Relaxed structures: Fm-3m Na2O(110) on Cmc21 SrBi2Ta2O9(100)

3 cells of Na2O(110) on 2 of SrBi2Ta2O9(100), with [001] along [001]; the film is strained by +1.0% and −4.5% in the plane and +1.7% along its normal. The learned potential PET-MAD placed the film on the substrate, for up to three pairs of terminations. DFT then relaxed up to 6 Å on each side of the interface, with the rest of the substrate held and the rest of the film rigid, and the same atoms of each slab alone.

The interface (16 Bi, 60 Na, 102 O, 8 Sr and 16 Ta atoms), relaxed in r2SCAN+rVV10:
202
Lattice="5.518 0 0 0 11.0662 0 0 0 57.6" pbc="T T F"
O 1.393 0.342 6.516
O 4.155 5.213 6.516
O 1.393 5.875 6.516
O 4.155 10.746 6.516
Bi 5.297 0.95 7.625
Bi 2.537 4.596 7.613
Bi 5.297 6.483 7.625
Bi 2.537 10.129 7.613
O 2.872 0.779 8.926
O 0.115 4.758 8.926
O 2.872 6.312 8.926
O 0.115 10.291 8.926
Ta 2.834 1.353 10.728
O 4.294 2.709 10.666
O 1.533 2.82 10.672
Ta 0.074 4.178 10.726
Ta 2.834 6.886 10.728
O 4.294 8.242 10.666
O 1.533 8.353 10.672
Ta 0.074 9.712 10.726
O 1.445 0.042 11.186
O 4.205 5.49 11.187
O 1.445 5.575 11.186
O 4.205 11.023 11.187
Sr 0.034 1.392 12.803
O 2.891 1.611 12.803
O 0.132 3.922 12.803
Sr 2.792 4.141 12.803
Sr 0.034 6.925 12.803
O 2.891 7.144 12.803
O 0.132 9.455 12.803
Sr 2.792 9.674 12.803
O 1.41 0.084 14.516
O 4.169 5.449 14.516
O 1.41 5.617 14.516
O 4.169 10.982 14.516
Ta 2.833 1.373 14.905
O 4.364 2.648 14.905
O 1.605 2.885 14.905
Ta 0.073 4.16 14.905
Ta 2.833 6.906 14.905
O 4.364 8.182 14.905
O 1.605 8.418 14.905
Ta 0.073 9.693 14.905
O 2.911 1.032 16.753
O 0.152 4.501 16.753
O 2.911 6.566 16.753
O 0.152 10.034 16.753
Bi 5.305 1.216 17.748
Bi 2.546 4.317 17.748
Bi 5.305 6.749 17.748
Bi 2.546 9.85 17.748
O 1.296 0.055 19.025
O 4.055 2.712 18.96
O 1.296 2.821 18.96
O 4.055 5.478 19.025
O 1.296 5.588 19.025
O 4.055 8.245 18.96
O 1.296 8.354 18.96
O 4.055 11.012 19.025
Bi 2.546 1.55 20.236
Bi 5.305 3.983 20.236
Bi 2.546 7.083 20.236
Bi 5.305 9.516 20.236
O 0.152 1.734 21.231
O 2.911 3.799 21.231
O 0.152 7.267 21.231
O 2.911 9.332 21.231
O 1.605 0.118 23.08
Ta 0.073 1.393 23.079
Ta 2.833 4.14 23.079
O 4.364 5.415 23.08
O 1.605 5.651 23.08
Ta 0.073 6.926 23.079
Ta 2.833 9.673 23.079
O 4.364 10.948 23.08
O 4.169 2.682 23.468
O 1.41 2.851 23.468
O 4.169 8.215 23.468
O 1.41 8.384 23.468
O 0.132 1.156 25.181
Sr 2.792 1.375 25.181
Sr 0.034 4.158 25.181
O 2.891 4.378 25.181
O 0.132 6.689 25.181
Sr 2.792 6.908 25.181
Sr 0.034 9.691 25.181
O 2.891 9.911 25.181
O 4.223 2.736 26.814
O 1.442 2.792 26.832
O 4.219 8.267 26.829
O 1.436 8.328 26.886
Ta 2.811 4.113 27.222
O 4.267 5.482 27.237
Ta 0.062 6.942 27.227
Ta 0.068 1.398 27.304
O 1.48 5.538 27.286
Ta 2.831 9.665 27.334
O 4.284 11.038 27.308
O 1.498 0.043 27.351
O 0.096 2.047 29.124
O 2.993 3.689 29.051
O 0.039 7.245 29.128
O 3.026 9.178 29.081
Bi 5.234 4.116 29.658
Bi 5.23 9.094 30.098
O 1.37 4.401 31.081
Bi 2.454 6.986 31.098
Bi 2.446 2.661 31.153
O 1.386 8.702 31.356
O 4.305 3.595 31.546
O 4.247 8.07 31.65
Na 0.527 4.666 33.078
O 2.087 6.604 33.209
Na 3.352 4.717 33.285
Na 0.415 8.624 33.323
Na 0.581 1.02 33.399
O 2.055 2.798 33.353
Na 3.099 8.764 33.377
Na 3.31 0.914 33.59
O 1.855 10.425 33.908
O 4.761 4.784 35.22
Na 0.625 6.64 35.228
Na 0.631 2.936 35.319
Na 3.383 6.655 35.25
O 4.712 1.129 35.402
Na 3.37 2.951 35.361
O 4.699 8.462 35.414
Na 0.51 10.316 35.57
Na 3.292 10.291 35.592
O 1.977 2.968 37.311
Na 0.572 4.8 37.294
Na 3.379 4.808 37.309
O 1.972 6.607 37.279
Na 0.584 1.126 37.363
Na 3.355 1.121 37.377
Na 0.573 8.429 37.351
Na 3.356 8.427 37.373
O 1.957 10.313 37.476
O 4.726 1.095 39.328
Na 0.603 2.94 39.328
Na 3.33 2.94 39.328
O 4.726 4.784 39.328
Na 0.603 6.629 39.328
Na 3.33 6.629 39.328
O 4.726 8.473 39.328
Na 0.603 10.318 39.328
Na 3.33 10.318 39.328
Na 0.571 1.096 41.292
Na 3.362 1.096 41.293
O 1.967 2.94 41.292
Na 0.571 4.784 41.292
Na 3.362 4.785 41.293
O 1.967 6.628 41.292
Na 0.571 8.473 41.292
Na 3.362 8.473 41.293
O 1.967 10.317 41.292
O 4.726 1.095 43.256
Na 0.603 2.94 43.257
Na 3.33 2.94 43.257
O 4.726 4.784 43.256
Na 0.603 6.629 43.257
Na 3.33 6.629 43.257
O 4.726 8.473 43.256
Na 0.603 10.318 43.257
Na 3.33 10.318 43.257
Na 0.571 1.096 45.221
Na 3.362 1.096 45.221
O 1.967 2.94 45.221
Na 0.571 4.784 45.221
Na 3.362 4.785 45.221
O 1.967 6.628 45.221
Na 0.571 8.473 45.221
Na 3.362 8.473 45.221
O 1.967 10.317 45.221
O 4.728 1.096 47.156
Na 0.603 2.941 47.174
Na 3.335 2.941 47.174
O 4.728 4.785 47.156
Na 0.603 6.63 47.174
Na 3.335 6.629 47.174
O 4.728 8.474 47.156
Na 0.603 10.318 47.174
Na 3.335 10.318 47.174
Na 0.573 1.097 49.117
Na 3.358 1.097 49.117
Na 0.573 4.785 49.117
Na 3.358 4.786 49.117
Na 0.573 8.474 49.117
Na 3.358 8.475 49.117
O 1.968 2.941 49.2
O 1.968 6.63 49.2
O 1.968 10.318 49.2
O 4.726 1.099 50.951
O 4.726 4.787 50.951
O 4.726 8.476 50.951
Na 0.495 2.941 51.131
Na 3.443 2.943 51.127
Na 0.495 6.63 51.131
Na 3.443 6.632 51.127
Na 0.495 10.319 51.131
Na 3.443 10.321 51.127

The strained slab of Fm-3m Na2O(110) alone (60 Na and 30 O atoms), relaxed in r2SCAN+rVV10:
90
Lattice="5.518 0 0 0 11.0662 0 0 0 30.72" pbc="T T F"
Na 0.699 1.096 6.509
Na 3.269 1.094 6.504
Na 0.699 4.785 6.509
Na 3.269 4.783 6.504
Na 0.699 8.474 6.509
Na 3.269 8.471 6.504
O 1.981 2.94 6.683
O 1.981 6.629 6.683
O 1.981 10.318 6.683
O 4.741 1.094 8.432
O 4.741 4.782 8.432
O 4.741 8.471 8.432
Na 0.617 2.938 8.517
Na 3.345 2.938 8.516
Na 0.617 6.627 8.517
Na 3.345 6.627 8.516
Na 0.617 10.316 8.517
Na 3.345 10.316 8.516
Na 0.587 1.094 10.46
Na 3.373 1.093 10.46
O 1.981 2.938 10.478
Na 0.587 4.782 10.46
Na 3.373 4.782 10.46
O 1.981 6.626 10.478
Na 0.587 8.471 10.46
Na 3.373 8.471 10.46
O 1.981 10.315 10.478
O 4.739 1.093 12.413
Na 0.616 2.937 12.414
Na 3.343 2.937 12.414
O 4.739 4.781 12.413
Na 0.616 6.626 12.414
Na 3.343 6.626 12.414
O 4.739 8.47 12.413
Na 0.616 10.315 12.414
Na 3.343 10.315 12.414
Na 0.584 1.093 14.378
Na 3.375 1.093 14.378
O 1.98 2.937 14.378
Na 0.584 4.782 14.378
Na 3.375 4.782 14.378
O 1.98 6.626 14.378
Na 0.584 8.47 14.378
Na 3.375 8.47 14.378
O 1.98 10.314 14.378
O 4.739 1.093 16.342
Na 0.616 2.937 16.343
Na 3.343 2.937 16.343
O 4.739 4.781 16.342
Na 0.616 6.626 16.343
Na 3.343 6.626 16.343
O 4.739 8.47 16.342
Na 0.616 10.315 16.343
Na 3.343 10.315 16.343
Na 0.584 1.093 18.307
Na 3.375 1.093 18.307
O 1.98 2.937 18.306
Na 0.584 4.782 18.307
Na 3.375 4.782 18.307
O 1.98 6.626 18.306
Na 0.584 8.47 18.307
Na 3.375 8.47 18.307
O 1.98 10.314 18.306
O 4.741 1.093 20.241
O 4.741 4.782 20.241
O 4.741 8.471 20.241
Na 0.616 2.938 20.26
Na 3.348 2.938 20.26
Na 0.616 6.627 20.26
Na 3.348 6.627 20.26
Na 0.616 10.316 20.26
Na 3.348 10.315 20.26
Na 0.586 1.094 22.203
Na 3.371 1.094 22.203
Na 0.586 4.782 22.203
Na 3.371 4.783 22.203
Na 0.586 8.471 22.203
Na 3.371 8.472 22.203
O 1.981 2.938 22.286
O 1.981 6.627 22.286
O 1.981 10.316 22.286
O 4.739 1.096 24.036
O 4.739 4.785 24.036
O 4.739 8.473 24.036
Na 0.508 2.938 24.216
Na 3.457 2.941 24.213
Na 0.508 6.627 24.216
Na 3.457 6.629 24.213
Na 0.508 10.316 24.216
Na 3.457 10.318 24.213
